Relaxed surfaces of Sr3Bi2O (Cmcm)

Miller indices refer to the conventional cell with roughly a = 3.9 Å, b = 26.0 Å, c = 7.4 Å. A slab's termination, or an adsorbate's site, needn't be the most stable one. Unless it was free, the lattice is the bulk crystal's, which may come from another functional.

A (130) slab (12 Bi, 6 O and 18 Sr atoms), relaxed in r2SCAN+rVV10 with the first 16 atoms held:
36
Lattice="7.3465 0 0 0 14.0955 0 0 0 25.9728" pbc="T T F"
O 1.837 7.499 11.029
Bi 5.51 3.168 11.196
Bi 1.837 3.26 11.238
O 5.51 13.025 11.405
Sr 3.675 0.204 11.984
Sr 7.345 0.204 11.984
Sr 5.51 10.915 12.581
Bi 1.837 11.468 12.832
Bi 5.51 7.448 13.14
Sr 1.837 8.002 13.392
Sr 0.002 4.618 13.989
Sr 3.671 4.618 13.989
O 1.837 5.892 14.568
Bi 5.51 1.561 14.735
Bi 1.837 1.653 14.776
O 5.51 11.418 14.943
O 5.51 0.417 8.107
Bi 1.837 4.401 8.26
Sr 3.69 1.624 8.478
Sr 7.33 1.624 8.478
Sr 5.51 12.415 9.095
Bi 1.837 12.958 9.406
Bi 5.51 8.912 9.854
Sr 1.837 9.59 9.963
Sr 0.011 6.215 10.379
Sr 3.662 6.215 10.379
Sr 3.685 12.701 15.594
Sr 7.335 12.701 15.594
Sr 5.51 9.327 16.01
Bi 1.837 10.005 16.119
Bi 5.51 5.958 16.567
Sr 1.837 6.501 16.877
Sr 0.017 3.197 17.495
Sr 3.657 3.197 17.495
Bi 5.51 0.42 17.712
O 1.837 4.405 17.866

A (130) slab (12 Bi, 6 O and 18 Sr atoms), relaxed in r2SCAN+rVV10 with the first 15 atoms held:
36
Lattice="7.3465 0 0 0 14.0955 0 0 0 25.8475" pbc="T T F"
O 1.837 2.678 11.071
Bi 5.51 12.442 11.238
Bi 1.837 12.534 11.28
O 5.51 8.204 11.447
Sr 3.675 9.478 12.026
Sr 7.345 9.478 12.026
Sr 5.51 6.093 12.623
Bi 1.837 6.647 12.874
Bi 5.51 2.627 13.182
Sr 1.837 3.181 13.434
Sr 0.002 13.892 14.031
Sr 3.671 13.892 14.031
O 1.837 1.071 14.609
Bi 5.51 10.835 14.776
Bi 1.837 10.927 14.818
O 5.51 9.471 8.094
Sr 3.698 10.711 8.343
Sr 7.322 10.711 8.343
Bi 1.837 13.605 8.292
Bi 5.51 13.577 8.307
Sr 5.51 7.465 9.18
Bi 1.837 8.049 9.499
Bi 5.51 4.093 9.992
Sr 1.837 4.744 10
Sr 0.001 1.405 10.449
Sr 3.672 1.405 10.449
O 5.51 6.62 15.07
Sr 3.676 7.929 15.549
Sr 7.344 7.929 15.549
Sr 5.51 4.466 16.055
Bi 1.837 5.219 16.237
Bi 5.51 1.056 16.716
Sr 1.837 1.613 16.929
Sr 0.013 12.352 17.417
Sr 3.66 12.352 17.417
O 1.837 13.529 17.792

A (150) slab (16 Bi, 8 O and 24 Sr atoms), relaxed in r2SCAN+rVV10 with the first 24 atoms held:
48
Lattice="7.3465 0 0 0 16.0962 0 0 0 26.2121" pbc="T T F"
O 5.51 0.47 10.798
Bi 5.51 10.744 11.265
Bi 5.51 4.651 11.526
Sr 0.002 7.796 11.471
Sr 3.671 7.796 11.471
Sr 5.51 14.249 11.481
Sr 3.675 1.586 11.643
Sr 7.345 1.586 11.643
Bi 1.837 4.731 11.587
Sr 1.837 11.229 11.632
Bi 1.837 14.734 11.848
O 1.837 8.912 12.315
O 5.51 14.221 13.897
Bi 5.51 8.399 14.364
Bi 5.51 2.305 14.625
Sr 0.002 5.451 14.569
Sr 3.671 5.451 14.569
Sr 5.51 11.903 14.58
Bi 1.837 2.386 14.686
Sr 1.837 8.884 14.731
Sr 3.675 15.336 14.741
Sr 7.345 15.336 14.741
Bi 1.837 12.388 14.947
O 1.837 6.567 15.414
O 5.51 2.729 7.994
Bi 5.51 12.877 8.239
Sr 5.51 0.47 8.406
Sr 3.693 3.918 8.434
Sr 7.327 3.918 8.434
Sr 3.677 10.079 8.415
Sr 7.343 10.079 8.415
Bi 1.837 6.987 8.512
Bi 5.51 6.883 8.56
Sr 1.837 13.594 8.649
Bi 1.837 0.963 8.716
O 1.837 11.238 9.151
O 5.51 11.895 17.061
Bi 5.51 6.073 17.496
Sr 5.51 9.539 17.563
Bi 5.51 0.049 17.7
Bi 1.837 0.153 17.652
Sr 0.02 3.119 17.778
Sr 3.654 3.119 17.778
Sr 1.837 6.567 17.806
Sr 0.004 13.054 17.797
Sr 3.67 13.054 17.797
Bi 1.837 10.255 17.974
O 1.837 4.307 18.218

A (110) slab (12 Bi, 6 O and 18 Sr atoms), relaxed in r2SCAN+rVV10 with the first 14 atoms held:
36
Lattice="7.3465 0 0 0 12.98 0 0 0 26.9117" pbc="T T F"
Bi 1.837 0.05 11.542
Bi 5.51 12.93 11.527
Bi 5.51 4.598 12.231
Sr 1.837 5.199 12.322
O 5.51 8.909 12.883
Sr 3.675 10.292 13.093
Sr 7.345 10.292 13.093
Sr 0.002 2.106 13.819
Sr 3.671 2.106 13.819
O 1.837 3.489 14.028
Sr 5.51 7.199 14.59
Bi 1.837 7.8 14.681
Bi 5.51 12.348 15.369
Bi 1.837 12.448 15.385
Bi 1.837 0.44 8.289
Sr 1.837 5.797 8.727
Bi 5.51 5.101 8.879
O 5.51 9.629 9.19
Sr 3.677 10.839 9.241
Sr 7.343 10.839 9.241
Sr 0.016 2.622 9.95
Sr 3.657 2.622 9.95
O 1.837 4.071 10.21
Sr 5.51 7.865 10.7
Bi 1.837 8.424 10.807
Bi 5.51 3.975 16.105
Sr 1.837 4.534 16.212
O 5.51 8.328 16.702
Sr 3.689 9.776 16.962
Sr 7.331 9.776 16.962
Sr 0.004 1.56 17.67
Sr 3.669 1.56 17.67
O 1.837 2.77 17.721
Bi 1.837 7.297 18.032
Sr 5.51 6.602 18.184
Bi 5.51 11.959 18.622

A (021) slab (8 Bi, 4 O and 12 Sr atoms), relaxed in r2SCAN+rVV10:
24
Lattice="3.886 0 0 -1.943 14.7877 0 0 0 26.7188" pbc="T T F"
Bi 1.943 2.595 7.79
Sr 0 5.388 8.185
Bi 1.943 8.333 8.556
Sr 0 0.05 9.225
Sr 0 11.053 9.191
O 0 13.374 9.643
O 0 5.122 10.48
Sr 1.943 3.862 11.181
Sr 0 7.248 11.368
Bi 1.943 10.311 11.971
Sr 0 13.239 12.057
Bi 0 1.255 12.601
Bi 1.943 6.233 14.118
Sr 0 9.036 14.662
Bi 1.943 11.965 14.748
Sr 1.943 0.24 15.351
Sr 0 3.626 15.538
O 1.943 2.367 16.239
O 0 8.901 17.076
Sr 1.943 7.438 17.494
Sr 0 11.223 17.528
Bi 1.943 13.943 18.163
Sr 1.943 2.101 18.534
Bi 0 4.893 18.929
